Relaxed structures from a DFT study of the aqueous cleavage of the Si-N bond of SiF3-N(SiH3)2 (a cluster model of silicon nitride) by HCl; 3 further explicit waters, its parts already together

They can include metastable forms and fragments. Learned potentials proposed many of the starting structures.

The reactants' complex (1 Cl, 3 F, 13 H, 1 N, 3 O and 3 Si atoms, singlet), relaxed in B3LYP-D4 in a continuum of water:
24
pbc="F F F"
F -1.642 0.24 -2.55
Si -0.677 1.029 -1.568
F -1.403 1.14 -0.157
F -0.701 2.545 -2.087
N 0.898 0.454 -1.539
Si 2.175 1.429 -0.79
Si 1.454 -1.068 -2.251
Cl -1.173 -2.221 -0.207
O -2.997 -0.854 1.862
O 0.722 -0.69 1.679
O -1.114 0.322 3.035
H 3.153 0.5 -0.18
H 2.859 2.257 -1.811
H 1.554 2.305 0.228
H 1.863 -2.027 -1.205
H 2.659 -0.727 -3.052
H 0.412 -1.624 -3.133
H -3.624 -0.256 1.423
H -2.499 -1.305 1.126
H -1.959 -0.104 2.573
H 0.203 -1.239 1.03
H 1.261 -1.321 2.183
H -1.142 1.284 2.888
H -0.284 -0.069 2.503

The products' complex (1 Cl, 3 F, 13 H, 1 N, 3 O and 3 Si atoms, singlet), relaxed in B3LYP-D4 in a continuum of water:
24
pbc="F F F"
F -0.875 3.274 -2.404
Si 0.209 2.099 -2.126
F 1.755 2.488 -2.433
F 0.006 1.473 -3.665
N 0.136 -0.112 1.181
Si 1.897 0.05 1.63
Si -1.165 0.571 2.26
Cl 0.513 3.024 -0.008
O -0.2 0.711 -1.36
O -0.474 -2.738 0.276
O -0.634 -1.704 -2.328
H 2.041 1.274 2.437
H 2.218 -1.158 2.417
H 2.649 0.101 0.364
H -0.633 1.794 2.883
H -1.443 -0.476 3.264
H -2.329 0.829 1.393
H 0.013 0.321 0.216
H -0.387 -0.127 -1.875
H -1.515 -1.867 -2.697
H -1.286 -3.132 0.634
H -0.074 -1.123 0.991
H -0.631 -2.156 -1.453
H 0.21 -3.415 0.402

An intermediate (1 Cl, 3 F, 13 H, 1 N, 3 O and 3 Si atoms, singlet), relaxed in B3LYP-D4 in a continuum of water:
24
pbc="F F F"
F -0.529 0.224 -2.037
Si 0.246 0.035 -0.576
F -0.167 1.533 -0.016
F 0.813 -1.482 -0.981
N -1.379 -0.728 0.182
Si -2.917 -0.095 -0.578
Si -1.377 -2.551 0.299
Cl 2.081 1.892 2.816
O 1.049 -0.245 1.085
O 2.926 2.649 -0.054
O 1.784 0.751 -1.237
H -2.796 1.347 -0.837
H -3.978 -0.359 0.418
H -3.149 -0.891 -1.797
H -1.375 -3.095 -1.068
H -0.224 -2.969 1.113
H -2.645 -2.894 0.982
H -1.39 -0.392 1.158
H 1.685 -0.977 1.157
H 1.374 0.524 1.682
H 2.553 3.508 -0.308
H 2.695 2.531 0.905
H 2.256 1.56 -0.761
H 2.462 0.128 -1.549

An intermediate (1 Cl, 3 F, 13 H, 1 N, 3 O and 3 Si atoms, singlet), relaxed in B3LYP-D4 in a continuum of water:
24
pbc="F F F"
F 2.976 0.169 -0.015
Si 1.483 -0.276 0.548
F 1.899 -1.849 0.571
F 1.677 0.565 1.927
N -0.282 -0.895 1.314
Si -0.26 -1.085 3.122
Si -0.963 -2.36 0.478
Cl -2.26 0.827 -0.67
O 0.711 0.406 -0.733
O -1.096 2.684 -2.911
O 1.286 2.029 -2.609
H 1.011 -1.734 3.491
H -0.433 0.244 3.732
H -1.401 -1.966 3.463
H -0.368 -3.53 1.155
H -2.425 -2.342 0.671
H -0.597 -2.308 -0.949
H -0.955 -0.132 1.106
H -0.283 0.505 -0.755
H 1.203 1.365 -1.832
H -1.45 2.417 -3.775
H -1.567 2.121 -2.244
H 1.809 2.791 -2.299
H 0.284 2.354 -2.79

An intermediate (1 Cl, 3 F, 13 H, 1 N, 3 O and 3 Si atoms, singlet), relaxed in B3LYP-D4 in a continuum of water:
24
pbc="F F F"
F 0.682 -2.436 -1.341
Si 1.031 -1.027 -0.514
F 2.153 -1.802 0.457
F -0.211 -1.274 0.621
N 1.469 0.646 0.51
Si 0.802 2.17 -0.221
Si 1.106 0.533 2.288
Cl 2.713 -0.497 -1.977
O -0.072 -0.068 -1.5
O -2.526 -0.037 -1.381
O -2.864 -1.825 0.394
H 1.268 2.338 -1.605
H -0.662 2.177 -0.066
H 1.367 3.259 0.615
H 1.953 1.559 2.938
H -0.317 0.881 2.465
H 1.436 -0.797 2.82
H -2.811 0.828 -1.036
H 0.203 0.015 -2.425
H -1.44 -0.042 -1.429
H -3.09 -2.697 0.033
H -1.907 -1.866 0.604
H 2.493 0.716 0.431
H -2.779 -0.755 -0.68

An intermediate (1 Cl, 3 F, 13 H, 1 N, 3 O and 3 Si atoms, singlet), relaxed in B3LYP-D4 in a continuum of water:
24
pbc="F F F"
F -1.838 1.43 -1.962
Si -1.147 0.473 -0.832
F -0.807 1.829 0.115
F -1.235 -0.846 -1.878
N -2.097 -0.289 0.394
Si -2.439 0.578 1.878
Si -2.68 -1.922 0.136
Cl 2.291 -1.869 -2.071
O 2.485 1.6 0.289
O 0.593 0.272 -0.928
O 4.153 -0.135 -0.624
H -3.122 1.87 1.627
H -1.221 0.825 2.687
H -3.353 -0.263 2.689
H -3.426 -2.327 1.352
H -3.609 -2.019 -1.015
H -1.573 -2.89 -0.052
H 1.248 0.854 -0.426
H 3.554 0.588 -0.208
H 2.404 1.649 1.257
H 1.071 -0.503 -1.377
H 2.629 2.513 -0.015
H 4.585 -0.628 0.101
H 3.535 -0.793 -1.136

An intermediate (1 Cl, 3 F, 13 H, 1 N, 3 O and 3 Si atoms, singlet), relaxed in B3LYP-D4 in a continuum of water:
24
pbc="F F F"
F 0.956 0.305 0.419
Si -0.694 0.21 1.019
F -0.153 0.881 2.408
F -2.284 0.261 1.6
N -0.696 -1.509 0.81
Si -1.987 -2.453 1.521
Si 0.542 -2.281 -0.157
Cl 2.115 3.348 -2.455
O -0.026 1.292 -2.492
O -1.09 1.269 -0.241
O 2.527 2.274 0.215
H -3.282 -2.293 0.813
H -1.598 -3.883 1.429
H -2.178 -2.133 2.955
H 0.701 -1.619 -1.476
H 0.103 -3.676 -0.41
H 1.862 -2.34 0.517
H -2.026 1.519 -0.293
H 0.719 1.989 -2.508
H 0.386 0.417 -2.631
H 1.885 1.496 0.32
H -0.472 1.289 -1.529
H 2.302 2.944 0.89
H 2.387 2.696 -0.725

An intermediate (1 Cl, 3 F, 13 H, 1 N, 3 O and 3 Si atoms, singlet), relaxed in B3LYP-D4 in a continuum of water:
24
pbc="F F F"
F 0.637 1.418 1.289
Si 1.269 0.719 -0.099
F 1.752 -0.083 -1.48
F 1.873 2.179 -0.642
N -0.446 1.162 -1.026
Si -1.44 -0.256 -1.578
Si -1.434 2.41 -0.149
Cl 3.17 0.206 0.955
O 1.464 -3.141 -0.218
O 0.485 -0.838 0.436
O -0.532 -1.146 2.798
H -0.582 -1.325 -2.109
H -2.264 -0.691 -0.435
H -2.315 0.27 -2.651
H -2.016 1.787 1.052
H -0.604 3.592 0.135
H -2.524 2.778 -1.085
H -0.119 1.623 -1.888
H 2.435 -3.141 -0.202
H 1.232 -3.364 -1.135
H 0.897 -1.724 0.161
H 0.112 -0.916 1.376
H -1.178 -0.447 2.992
H 0.131 -1.073 3.503

A reactant or product on its own (1 Cl, 3 F and 1 Si atoms, singlet), relaxed in B3LYP-D4 in a continuum of water:
5
pbc="F F F"
F 0.507 1.019 -1.127
Si -0.046 0.021 -0.036
F -0.761 -1.172 -0.784
F -1.136 0.783 0.814
Cl 1.437 -0.651 1.133
